Computed properties of Ti2CoNi3Al10 (Amm2)

This crystal was built from TiNi2Al5 (I4/mmm; itself a constructed crystal) by replacing 25% of the Ni by Co in an ordered pattern.

Method
The geometry is from r2SCAN (our DFT code, 500 eV cutoff) under symmetry constraints. Values from the hybrid HSE06 (our DFT code) and the machine-learned potential MACE-MPA-0 follow a separate relaxation.

Computing times, on virtual CPUs of a shared AMD EPYC server
Method | k-points | One run
r2SCAN (our DFT code) | 6×6×6 | 2.1 min on 1 CPU
r2SCAN (VASP) | 6×6×6 | not given
rMS-RPBEl (VASP) | 6×6×6 | not given
r2SCAN+rVV10 (our DFT code) | 6×6×6 | 77 s on 1 CPU
HSE06 (our DFT code) | 6×6×6 | 84 s on 8 CPUs
HSE12s (our DFT code) | 6×6×6 | 94 s on 8 CPUs
MACE-MPA-0 | n/a | under 1 s on 1 CPU
One run is the wall time to compute the 16-atom cell from scratch, at fixed geometry with those k-points, plus any analysis of its bands, orbitals and charges, which differs between methods.

The properties listed below are for a state with no moment on Co or Ni. HSE06 tends to make a metal's bands too wide and its moments too large, so a GGA is often nearer to measurement. The density of states is a broadened average over interpolated bands, and can be 20% or more from the value at the Fermi level itself.

Structure
The crystal is orthorhombic (Amm2). Its primitive cell in fractional coordinates:
a, b, c = 5.515, 5.513, 7.67 Å; α, β, γ = 111.06°, 90°, 90°
Al 0 0.5 0
Al 0.5 0.9989 0.9978
Al 0.7508 0.393 0.2874
Al 0.2492 0.8945 0.2874
Al 0.7523 0.1088 0.7129
Al 0.2477 0.6041 0.7129
Al 0.7508 0.8945 0.2874
Al 0.2492 0.393 0.2874
Al 0.7523 0.6041 0.7129
Al 0.2477 0.1088 0.7129
Ti 0 0.0009 0.0017
Ti 0.5 0.5016 0.0032
Co 0 0.2406 0.4811
Ni 0.5 0.7418 0.4837
Ni 0.5 0.2578 0.5155
Ni 0 0.7579 0.5158

Properties
Method | Formation energy (eV/atom) | Volume per atom (Å³) | Bulk modulus (GPa) | Density of states within 0.4 eV of E_F (states/eV per atom)
r2SCAN | −0.554 | 13.60 | n/a | 0.35
HSE06 | −0.561 | 13.58 | n/a | 0.24
MACE-MPA-0 | −0.525 | 13.83 | 132 | n/a

It has no band gap in r2SCAN. It has none in HSE06 or HSE12s either. The force field EAM disagrees on the bulk modulus, giving 72 GPa.

Stability
At 0 K, PBEsol in our DFT code finds no imaginary vibration at the zone centre.